Relaxed surfaces of Pt3B (P6/mmm)

Miller indices refer to the conventional cell with roughly a = 5.5 Å, c = 5.5 Å. A slab's termination, or an adsorbate's site, needn't be the most stable one. Unless it was free, the lattice is the bulk crystal's, which may come from another functional.

A (11-20) slab (8 B and 24 Pt atoms), relaxed in r2SCAN with the first 16 atoms held:
32
Lattice="5.4463 0 0 0 9.4436 0 0 0 23.7614" pbc="T T F"
Pt 1.419 2.361 9.836
Pt 4.028 2.361 9.836
Pt 1.419 7.083 9.836
Pt 4.028 7.083 9.836
B 0 3.148 11.199
Pt 1.419 4.722 11.199
Pt 4.028 4.722 11.199
B 0 6.296 11.199
Pt 1.419 2.361 12.562
Pt 4.028 2.361 12.562
Pt 1.419 7.083 12.562
Pt 4.028 7.083 12.562
Pt 1.419 0 13.925
Pt 4.028 0 13.925
B 0 1.574 13.925
B 0 7.87 13.925
Pt 1.391 2.442 7.202
Pt 4.055 2.442 7.202
Pt 1.391 7.001 7.202
Pt 4.055 7.001 7.202
Pt 1.413 0 8.393
Pt 4.033 0 8.393
B 0 1.561 8.461
B 0 7.882 8.461
Pt 1.434 2.329 15.299
Pt 4.012 2.329 15.299
Pt 1.434 7.114 15.299
Pt 4.012 7.114 15.299
B 0 3.338 16.311
B 0 6.106 16.311
Pt 1.453 4.722 16.583
Pt 3.993 4.722 16.583

A (0001) slab (6 B and 18 Pt atoms), relaxed in r2SCAN with the first 8 atoms held:
24
Lattice="5.4522 0 0 -2.7261 4.7218 0 0 0 27.95" pbc="T T F"
Pt 2.726 0 12.556
Pt -1.363 2.361 12.556
Pt 1.363 2.361 12.556
B 2.726 1.574 13.975
B 0 3.148 13.975
Pt 2.726 0 15.394
Pt -1.363 2.361 15.394
Pt 1.363 2.361 15.394
Pt 2.726 0 7.117
Pt -1.363 2.361 7.117
Pt 1.363 2.361 7.117
B 2.726 1.574 8.515
B 0 3.148 8.515
Pt 2.726 0 9.969
Pt -1.363 2.361 9.969
Pt 1.363 2.361 9.969
Pt 2.726 0 17.981
Pt -1.363 2.361 17.981
Pt 1.363 2.361 17.981
B 2.726 1.574 19.435
B 0 3.148 19.435
Pt 2.726 0 20.833
Pt -1.363 2.361 20.833
Pt 1.363 2.361 20.833

A (10-10) slab (12 B and 36 Pt atoms), relaxed in r2SCAN with the first 20 atoms held:
48
Lattice="5.4463 0 0 0 10.9045 0 0 0 28.3854" pbc="T T F"
Pt 1.419 0 11.832
Pt 4.028 0 11.832
Pt 1.419 5.452 11.832
Pt 4.028 5.452 11.832
B 0 0 13.406
B 0 5.452 13.406
Pt 1.419 1.363 14.193
Pt 4.028 1.363 14.193
Pt 1.419 4.089 14.193
Pt 4.028 4.089 14.193
Pt 1.419 6.815 14.193
Pt 4.028 6.815 14.193
Pt 1.419 9.541 14.193
Pt 4.028 9.541 14.193
B 0 2.726 14.98
B 0 8.178 14.98
Pt 1.419 2.726 16.554
Pt 4.028 2.726 16.554
Pt 1.419 8.178 16.554
Pt 4.028 8.178 16.554
Pt 1.391 8.137 7.204
Pt 4.056 8.137 7.204
B 0 8.189 8.731
B 0 2.727 9.068
Pt 1.434 4.081 9.44
Pt 4.012 4.081 9.44
Pt 1.436 1.377 9.451
Pt 4.01 1.377 9.451
Pt 1.414 6.795 9.498
Pt 4.033 6.795 9.498
Pt 1.415 9.575 9.478
Pt 4.032 9.575 9.478
B 0 0.02 10.252
B 0 5.428 10.252
B 0 2.75 18.133
B 0 8.158 18.133
Pt 1.414 1.383 18.887
Pt 4.033 1.383 18.887
Pt 1.434 4.098 18.945
Pt 4.012 4.098 18.945
Pt 1.436 6.802 18.934
Pt 4.01 6.802 18.934
Pt 1.415 9.508 18.907
Pt 4.032 9.508 18.907
B 0 5.451 19.318
B 0 10.894 19.655
Pt 1.391 0.041 21.182
Pt 4.056 0.041 21.182
